Relaxed structures from a DFT study of XeF2 adsorbed on fluorinated monoclinic ZrO2(-111), with 18.0 F per nm²

They can include metastable forms and reference structures, such as a clean host or a free molecule. Learned potentials proposed many of the starting structures, and made any amorphous part.

A slab (F50O48XeZr36), relaxed in r2SCAN+rVV10 with the first 48 atoms held:
135
Lattice="11.9703 0 0 -4.9808 11.1149 0 0 0 32" pbc="T T F"
F 9.416 1.998 5.005
F 3.769 5.708 5.004
F -1.879 9.416 5
F 6.556 1.361 5.582
F 0.907 5.067 5.582
F 7.224 8.771 5.582
F 2.499 2.95 5.812
F 8.819 6.657 5.812
F 3.168 10.36 5.813
F -0.054 2.424 5.918
F 6.268 6.127 5.92
F 0.618 9.832 5.919
F 1.662 0.015 6.116
F 7.983 3.722 6.116
F 2.332 7.427 6.116
F 10.669 0.321 6.457
F 5.018 4.027 6.457
F -0.633 7.733 6.457
Zr 9.733 2.516 6.792
Zr 4.082 6.221 6.792
Zr -1.568 9.925 6.79
O 4.276 0.652 6.855
O -1.375 4.358 6.854
O 4.945 8.062 6.856
Zr 6.382 0.217 7.083
Zr 0.731 3.923 7.081
Zr 7.05 7.628 7.082
Zr 3.832 2.529 7.253
Zr -1.818 6.235 7.253
Zr 4.502 9.94 7.253
F 8.421 0.907 7.529
F 2.77 4.612 7.528
F -2.88 8.319 7.529
Zr 0.495 0.382 7.725
Zr 6.815 4.087 7.724
Zr 1.165 7.793 7.724
F 1.828 2.098 7.913
F 8.149 5.802 7.914
F 2.499 9.507 7.915
O 5.924 2.207 7.965
O 0.273 5.912 7.965
O 6.593 9.617 7.966
O -0.662 2.122 8.224
O 5.658 5.827 8.225
O 0.008 9.533 8.225
O 8.57 3.279 8.473
O 2.92 6.984 8.473
O -2.73 10.69 8.473
O 3.854 2.969 9.192
O -1.8 6.67 9.213
O 4.521 10.369 9.202
O 6.659 0.241 9.515
O 0.999 3.952 9.515
O 7.338 7.659 9.544
O 0.229 0.284 9.841
O 6.544 3.995 9.841
O 0.891 7.7 9.843
Zr 5.562 2.018 10.123
Zr -0.101 5.733 10.154
Zr 6.214 9.44 10.151
O 4.244 0.464 10.291
Zr -0.286 2.363 10.321
O -1.398 4.164 10.327
Zr 6.043 6.079 10.343
O 4.917 7.875 10.31
Zr 0.391 9.777 10.334
O 9.715 1.736 10.532
Zr 8.602 3.531 10.537
Zr 2.957 7.244 10.545
Zr -2.685 10.954 10.527
O 4.083 5.444 10.574
O -1.58 9.147 10.568
Zr 2.776 3.884 10.736
Zr 8.441 0.173 10.765
Zr -2.854 7.569 10.781
O 1.773 1.911 11.023
O 8.105 5.604 11.04
O 2.457 9.314 11.028
O 7.313 1.951 11.373
O 1.679 5.665 11.366
O -3.975 9.371 11.408
O 4.467 2.917 11.67
O -1.183 6.614 11.738
O 5.176 10.371 11.701
O -0.284 2.553 12.398
O 6.104 6.402 12.408
O 0.436 10.094 12.384
O 8.95 3.727 12.639
O 2.626 0.087 12.652
O 3.308 7.483 12.673
O 2.4 3.685 12.88
F 6.46 3.832 12.946
O 3.063 11.109 12.912
O -3.242 7.371 12.965
F 0.836 7.533 12.954
Zr 1.492 1.826 13.128
Zr 7.827 5.501 13.132
Zr 2.165 9.24 13.124
F 0.173 0.061 13.227
F 5.537 1.3 13.358
F -0.038 4.934 13.356
F 6.203 8.794 13.471
Zr 4.468 3.359 13.619
Zr -1.1 7.058 13.74
Zr -3.6 9.38 13.653
Zr 5.097 10.794 13.725
Zr 7.584 2.015 13.766
Zr 2.008 5.68 13.774
O -1.536 8.973 13.825
O 4.126 5.261 13.917
O 9.655 1.593 14.026
Zr -1.412 3.384 14.078
Zr 4.928 7.126 14.124
Zr -0.734 10.824 14.108
F -2.302 5.453 14.309
F 3.279 1.852 14.425
F 3.896 9.251 14.439
F 0.98 9.559 14.745
F 0.37 2.275 14.759
F 6.717 5.933 14.773
F 8.303 3.542 14.948
F 0.417 6.546 15.028
F 2.864 7.084 15.023
F -2.815 10.783 14.984
F 5.801 2.969 15.066
F 7.411 0.856 15.27
F 1.975 4.474 15.263
F 7.922 8.489 15.277
F 6.02 10.6 15.396
F -1.802 7.345 15.838
F 4.601 0.196 15.898
F -1.164 3.89 15.902
F 5.261 7.581 15.93
Xe 9.011 6.418 17.355
F 7.982 5.589 18.771

A slab (F50O48XeZr36), relaxed in r2SCAN+rVV10 with the first 48 atoms held:
135
Lattice="11.9703 0 0 -4.9808 11.1149 0 0 0 32" pbc="T T F"
F 9.416 1.998 5.005
F 3.769 5.708 5.004
F -1.879 9.416 5
F 6.556 1.361 5.582
F 0.907 5.067 5.582
F 7.224 8.771 5.582
F 2.499 2.95 5.812
F 8.819 6.657 5.812
F 3.168 10.36 5.813
F -0.054 2.424 5.918
F 6.268 6.127 5.92
F 0.618 9.832 5.919
F 1.662 0.015 6.116
F 7.983 3.722 6.116
F 2.332 7.427 6.116
F 10.669 0.321 6.457
F 5.018 4.027 6.457
F -0.633 7.733 6.457
Zr 9.733 2.516 6.792
Zr 4.082 6.221 6.792
Zr -1.568 9.925 6.79
O 4.276 0.652 6.855
O -1.375 4.358 6.854
O 4.945 8.062 6.856
Zr 6.382 0.217 7.083
Zr 0.731 3.923 7.081
Zr 7.05 7.628 7.082
Zr 3.832 2.529 7.253
Zr -1.818 6.235 7.253
Zr 4.502 9.94 7.253
F 8.421 0.907 7.529
F 2.77 4.612 7.528
F -2.88 8.319 7.529
Zr 0.495 0.382 7.725
Zr 6.815 4.087 7.724
Zr 1.165 7.793 7.724
F 1.828 2.098 7.913
F 8.149 5.802 7.914
F 2.499 9.507 7.915
O 5.924 2.207 7.965
O 0.273 5.912 7.965
O 6.593 9.617 7.966
O -0.662 2.122 8.224
O 5.658 5.827 8.225
O 0.008 9.533 8.225
O 8.57 3.279 8.473
O 2.92 6.984 8.473
O -2.73 10.69 8.473
O 3.853 2.971 9.192
O -1.8 6.67 9.214
O 4.522 10.37 9.2
O 6.658 0.241 9.511
O 1.001 3.951 9.518
O 7.338 7.656 9.543
O 0.229 0.285 9.841
O 6.545 3.999 9.841
O 0.891 7.701 9.842
Zr 5.561 2.019 10.121
Zr 6.214 9.438 10.148
Zr -0.101 5.734 10.155
O 4.245 0.464 10.289
Zr -0.285 2.364 10.326
O -1.397 4.166 10.328
Zr 6.046 6.079 10.349
O 4.916 7.874 10.307
Zr 0.39 9.776 10.329
O 9.718 1.738 10.539
Zr 8.602 3.537 10.54
Zr 2.959 7.244 10.544
Zr -2.686 10.954 10.522
O 4.084 5.443 10.58
O -1.58 9.146 10.572
Zr 2.776 3.884 10.74
Zr 8.44 0.176 10.759
Zr -2.857 7.566 10.784
O 1.776 1.907 11.028
O 2.453 9.317 11.026
O 8.109 5.607 11.053
O 7.311 1.954 11.366
O 1.68 5.667 11.368
O -3.976 9.369 11.403
O 4.466 2.915 11.668
O -1.179 6.62 11.74
O 5.169 10.364 11.696
O -0.27 2.57 12.401
O 6.112 6.414 12.409
O 0.43 10.09 12.385
O 2.639 0.074 12.645
O 8.944 3.72 12.635
O 3.311 7.49 12.671
O 8.045 0.001 12.905
O 2.402 3.685 12.888
F 6.457 3.843 12.938
O -3.231 7.383 12.974
F 0.835 7.544 12.952
Zr 1.498 1.822 13.137
Zr 2.174 9.244 13.121
F 0.168 0.071 13.176
Zr 7.83 5.503 13.156
F 5.549 1.307 13.351
F -0.023 4.952 13.371
F 6.215 8.802 13.474
Zr 4.472 3.373 13.614
Zr -1.102 7.064 13.741
Zr -3.609 9.393 13.651
Zr 5.101 10.805 13.713
Zr 7.591 2.028 13.756
Zr 2.01 5.692 13.777
O 4.122 5.272 13.918
O -1.538 8.985 13.904
O 9.657 1.6 14.026
Zr -1.405 3.391 14.082
Zr 4.935 7.134 14.128
Zr -0.73 10.839 14.074
F -2.281 5.443 14.282
F 3.303 1.847 14.417
F 3.903 9.265 14.434
F 0.999 9.583 14.746
F 0.38 2.267 14.761
F 6.696 5.942 14.772
F 8.285 3.566 14.927
F 0.421 6.59 15.037
F 2.866 7.103 15.022
F -2.877 10.847 14.957
F 5.79 2.973 15.064
F 7.407 0.872 15.263
F 1.968 4.495 15.271
F 7.95 8.524 15.294
F 6.056 10.615 15.368
F -1.859 7.207 15.843
F 4.528 0.111 15.916
F -1.161 3.859 15.901
F 5.258 7.617 15.924
Xe -1.688 8.566 17.448
F -1.512 9.784 18.943

A slab (F50O48XeZr36), relaxed in r2SCAN+rVV10 with the first 48 atoms held:
135
Lattice="11.9703 0 0 -4.9808 11.1149 0 0 0 32" pbc="T T F"
F 9.416 1.998 5.005
F 3.769 5.708 5.004
F -1.879 9.416 5
F 6.556 1.361 5.582
F 0.907 5.067 5.582
F 7.224 8.771 5.582
F 2.499 2.95 5.812
F 8.819 6.657 5.812
F 3.168 10.36 5.813
F -0.054 2.424 5.918
F 6.268 6.127 5.92
F 0.618 9.832 5.919
F 1.662 0.015 6.116
F 7.983 3.722 6.116
F 2.332 7.427 6.116
F 10.669 0.321 6.457
F 5.018 4.027 6.457
F -0.633 7.733 6.457
Zr 9.733 2.516 6.792
Zr 4.082 6.221 6.792
Zr -1.568 9.925 6.79
O 4.276 0.652 6.855
O -1.375 4.358 6.854
O 4.945 8.062 6.856
Zr 6.382 0.217 7.083
Zr 0.731 3.923 7.081
Zr 7.05 7.628 7.082
Zr 3.832 2.529 7.253
Zr -1.818 6.235 7.253
Zr 4.502 9.94 7.253
F 8.421 0.907 7.529
F 2.77 4.612 7.528
F -2.88 8.319 7.529
Zr 0.495 0.382 7.725
Zr 6.815 4.087 7.724
Zr 1.165 7.793 7.724
F 1.828 2.098 7.913
F 8.149 5.802 7.914
F 2.499 9.507 7.915
O 5.924 2.207 7.965
O 0.273 5.912 7.965
O 6.593 9.617 7.966
O -0.662 2.122 8.224
O 5.658 5.827 8.225
O 0.008 9.533 8.225
O 8.57 3.279 8.473
O 2.92 6.984 8.473
O -2.73 10.69 8.473
O 3.853 2.971 9.192
O -1.8 6.669 9.214
O 4.522 10.37 9.2
O 6.658 0.241 9.511
O 1.001 3.951 9.518
O 7.338 7.656 9.543
O 0.229 0.285 9.841
O 6.545 3.999 9.841
O 0.891 7.701 9.842
Zr 5.561 2.019 10.121
Zr 6.213 9.438 10.149
Zr -0.101 5.734 10.155
O 4.245 0.464 10.288
Zr -0.285 2.364 10.325
O -1.397 4.166 10.328
Zr 6.046 6.078 10.35
O 4.916 7.874 10.307
Zr 0.39 9.776 10.329
O 9.718 1.738 10.539
Zr 8.602 3.537 10.54
Zr 2.959 7.244 10.545
Zr -2.686 10.953 10.522
O 4.084 5.443 10.58
O -1.58 9.146 10.572
Zr 2.776 3.884 10.739
Zr 8.441 0.176 10.759
Zr -2.857 7.566 10.784
O 1.776 1.907 11.028
O 2.453 9.317 11.026
O 8.109 5.606 11.053
O 7.311 1.954 11.366
O 1.681 5.667 11.367
O -3.976 9.368 11.403
O 4.465 2.914 11.668
O -1.179 6.619 11.739
O 5.169 10.364 11.697
O -0.271 2.567 12.401
O 6.113 6.415 12.41
O 0.43 10.091 12.385
O 2.638 0.074 12.645
O 8.945 3.719 12.635
O 3.311 7.491 12.671
O 8.045 0.001 12.905
O 2.402 3.684 12.888
F 6.457 3.843 12.937
O -3.231 7.382 12.974
F 0.835 7.544 12.951
Zr 1.498 1.822 13.136
Zr 2.174 9.245 13.121
F 0.168 0.07 13.178
Zr 7.83 5.502 13.158
F 5.548 1.307 13.351
F -0.023 4.951 13.37
F 6.213 8.803 13.474
Zr 4.471 3.373 13.614
Zr -1.102 7.064 13.741
Zr -3.609 9.392 13.65
Zr 5.101 10.806 13.714
Zr 7.59 2.029 13.755
Zr 2.011 5.692 13.777
O 4.122 5.272 13.916
O -1.538 8.984 13.901
O 9.655 1.601 14.029
Zr -1.404 3.391 14.081
Zr 4.935 7.135 14.128
Zr -0.73 10.838 14.075
F -2.28 5.443 14.282
F 3.302 1.847 14.418
F 3.902 9.266 14.435
F 0.998 9.581 14.745
F 0.38 2.267 14.76
F 6.694 5.941 14.772
F 8.279 3.571 14.924
F 0.422 6.589 15.036
F 2.867 7.101 15.023
F -2.876 10.845 14.957
F 5.787 2.974 15.064
F 7.403 0.873 15.263
F 1.969 4.494 15.271
F 7.948 8.523 15.292
F 6.055 10.616 15.37
F -1.859 7.207 15.843
F 4.526 0.107 15.918
F -1.163 3.858 15.901
F 5.259 7.619 15.924
Xe -1.716 8.558 17.459
F -1.565 9.765 18.966

A slab (F50O48XeZr36), relaxed in r2SCAN+rVV10 with the first 48 atoms held:
135
Lattice="11.9703 0 0 -4.9808 11.1149 0 0 0 32" pbc="T T F"
F 9.416 1.998 5.005
F 3.769 5.708 5.004
F -1.879 9.416 5
F 6.556 1.361 5.582
F 0.907 5.067 5.582
F 7.224 8.771 5.582
F 2.499 2.95 5.812
F 8.819 6.657 5.812
F 3.168 10.36 5.813
F -0.054 2.424 5.918
F 6.268 6.127 5.92
F 0.618 9.832 5.919
F 1.662 0.015 6.116
F 7.983 3.722 6.116
F 2.332 7.427 6.116
F 10.669 0.321 6.457
F 5.018 4.027 6.457
F -0.633 7.733 6.457
Zr 9.733 2.516 6.792
Zr 4.082 6.221 6.792
Zr -1.568 9.925 6.79
O 4.276 0.652 6.855
O -1.375 4.358 6.854
O 4.945 8.062 6.856
Zr 6.382 0.217 7.083
Zr 0.731 3.923 7.081
Zr 7.05 7.628 7.082
Zr 3.832 2.529 7.253
Zr -1.818 6.235 7.253
Zr 4.502 9.94 7.253
F 8.421 0.907 7.529
F 2.77 4.612 7.528
F -2.88 8.319 7.529
Zr 0.495 0.382 7.725
Zr 6.815 4.087 7.724
Zr 1.165 7.793 7.724
F 1.828 2.098 7.913
F 8.149 5.802 7.914
F 2.499 9.507 7.915
O 5.924 2.207 7.965
O 0.273 5.912 7.965
O 6.593 9.617 7.966
O -0.662 2.122 8.224
O 5.658 5.827 8.225
O 0.008 9.533 8.225
O 8.57 3.279 8.473
O 2.92 6.984 8.473
O -2.73 10.69 8.473
O 3.851 2.966 9.199
O -1.799 6.67 9.199
O 4.52 10.375 9.198
O 6.656 0.241 9.513
O 1.004 3.946 9.513
O 7.326 7.649 9.513
O 0.224 0.289 9.84
O 6.544 3.994 9.84
O 0.894 7.699 9.84
Zr 5.556 2.02 10.126
Zr -0.092 5.725 10.126
Zr 6.228 9.428 10.124
O 4.252 0.462 10.309
Zr -0.285 2.362 10.338
O -1.399 4.166 10.314
Zr 6.035 6.067 10.338
O 4.922 7.871 10.31
Zr 0.386 9.771 10.339
Zr 8.607 3.54 10.544
Zr 2.956 7.247 10.546
Zr -2.693 10.951 10.544
O 9.719 1.736 10.565
O 4.071 5.441 10.566
O -1.579 9.146 10.566
Zr 8.417 0.176 10.749
Zr 2.769 3.884 10.75
Zr -2.881 7.587 10.751
O 1.778 1.909 11.035
O 8.099 5.612 11.039
O 2.449 9.319 11.039
O 7.319 1.958 11.37
O 1.669 5.663 11.367
O -3.98 9.367 11.367
O 4.476 2.934 11.683
O -1.173 6.639 11.684
O 5.149 10.347 11.677
O -0.257 2.611 12.407
O 6.064 6.324 12.408
O 0.417 10.032 12.404
O 2.669 0.085 12.657
O 8.983 3.782 12.661
O 3.34 7.495 12.655
O 2.4 3.693 12.904
O -3.25 7.396 12.906
O 3.072 11.104 12.907
F 0.185 0.095 12.973
F 6.499 3.805 12.971
F 0.852 7.509 12.969
Zr 1.512 1.817 13.147
Zr 7.83 5.522 13.149
Zr 2.179 9.227 13.155
F 5.556 1.277 13.358
F -0.096 4.976 13.352
F 6.228 8.687 13.354
Zr 4.494 3.364 13.627
Zr -1.153 7.069 13.626
Zr 5.167 10.779 13.616
Zr 7.597 1.977 13.797
Zr 1.945 5.675 13.805
Zr -3.702 9.381 13.8
O 9.7 1.54 14.026
O 4.054 5.244 14.017
O -1.601 8.948 14.014
Zr -1.412 3.383 14.104
Zr 4.904 7.09 14.099
Zr -0.743 10.794 14.105
F 3.299 1.876 14.43
F -2.347 5.578 14.427
F 3.985 9.281 14.412
F 0.345 2.18 14.759
F 6.663 5.89 14.761
F 0.994 9.587 14.751
F 8.391 3.462 14.975
F 2.751 7.162 14.965
F -2.905 10.868 14.972
F 5.838 2.94 15.065
F 0.193 6.635 15.06
F 6.498 10.352 15.069
F 7.432 0.824 15.299
F 1.781 4.517 15.296
F 8.094 8.233 15.298
F 4.568 0.21 15.885
F -1.09 3.9 15.888
F 5.239 7.622 15.886
F 2.741 9.264 16.966
Xe 4.251 10.318 17.74
F 10.741 0.272 18.475
